Relaxed structures: Si0.125Ge0.75Sn0.125/Si on Ge(001)

Each layer is strained to the substrate's lattice, and an alloy is one quasirandom cell.

A superlattice of the two layers (Ge35Si54Sn7), relaxed in r2SCAN:
96
Lattice="7.9903 0 0 0 7.9903 0 0 0 33.1859" pbc="T T T"
Ge 3.986 0.026 0.745
Ge 4.1 3.984 0.668
Ge 7.87 3.971 0.652
Sn 0.025 0.028 0.758
Sn 1.985 3.898 2.126
Ge 5.906 0.005 2.244
Si 2.106 0.105 2.219
Ge 5.988 3.987 2.225
Ge 5.955 1.97 3.674
Ge 5.975 6.015 3.655
Sn 1.999 6.08 3.721
Ge 2.045 1.908 3.756
Ge 7.967 1.924 5.113
Si 4.026 1.966 5.113
Ge 4.097 6.009 5.184
Ge 7.874 6.059 5.187
Ge 4.096 3.944 6.454
Ge 7.892 3.978 6.476
Ge 3.996 0.035 6.582
Si 7.987 0.011 6.604
Si 1.974 0.006 7.966
Ge 6.016 0.019 7.964
Sn 2.017 3.994 7.957
Ge 5.974 3.975 7.972
Ge 5.978 1.981 9.375
Ge 5.977 6.011 9.371
Ge 2.009 6.104 9.447
Ge 2.005 1.891 9.453
Ge 4.036 1.952 10.846
Ge 7.945 2.026 10.779
Ge 7.962 5.965 10.8
Ge 4.019 6.053 10.866
Ge 4.084 3.99 12.191
Ge 7.889 3.979 12.198
Ge 4.021 0.024 12.37
Sn 7.983 0.02 12.391
Sn 1.996 3.908 13.679
Ge 5.978 3.989 13.738
Si 2.11 0.105 13.798
Ge 5.903 0.001 13.911
Ge 5.965 5.955 15.25
Ge 2.054 1.921 15.316
Ge 5.948 2.03 15.26
Sn 2.016 6.077 15.294
Si 4.015 2.004 16.708
Ge 7.979 1.981 16.669
Ge 4.092 5.972 16.795
Ge 7.888 5.999 16.751
Si 4.038 0.038 18.066
Si 7.951 0.014 18.08
Si 4.009 3.944 18.082
Si 7.981 3.973 18.056
Si 2.002 0.004 19.343
Si 5.992 0.026 19.417
Si 1.995 3.985 19.363
Si 6 3.962 19.39
Si 1.995 1.992 20.681
Si 5.998 2.001 20.733
Si 2.002 5.994 20.665
Si 5.993 5.985 20.681
Si 0.011 1.996 22.015
Si 3.987 1.998 22.01
Si 0.005 5.991 21.987
Si 3.994 5.989 21.993
Si 0.007 3.999 23.312
Si 3.99 3.997 23.316
Si 0.005 7.984 23.309
Si 3.993 7.986 23.312
Si 1.997 3.999 24.627
Si 5.995 3.997 24.624
Si 1.995 7.986 24.624
Si 5.997 7.988 24.619
Si 1.994 1.997 25.933
Si 5.997 1.994 25.935
Si 1.995 5.993 25.934
Si 5.996 5.996 25.936
Si 3.993 1.993 27.24
Si 3.99 5.999 27.235
Si 0.003 2 27.256
Si 0.005 5.993 27.252
Si 3.994 4.001 28.532
Si 0 4 28.573
Si 0.009 7.988 28.565
Si 3.984 7.987 28.559
Si 5.989 7.982 29.847
Si 1.999 -0.001 29.903
Si 2.022 4 29.863
Si 5.968 4.007 29.859
Si 5.972 1.99 31.133
Si 2.014 2.023 31.197
Si 2.011 5.972 31.209
Si 5.976 6.006 31.183
Si 7.953 2.067 32.416
Si 4.03 1.992 32.506
Si 7.976 5.926 32.47
Si 4.007 6.01 32.543
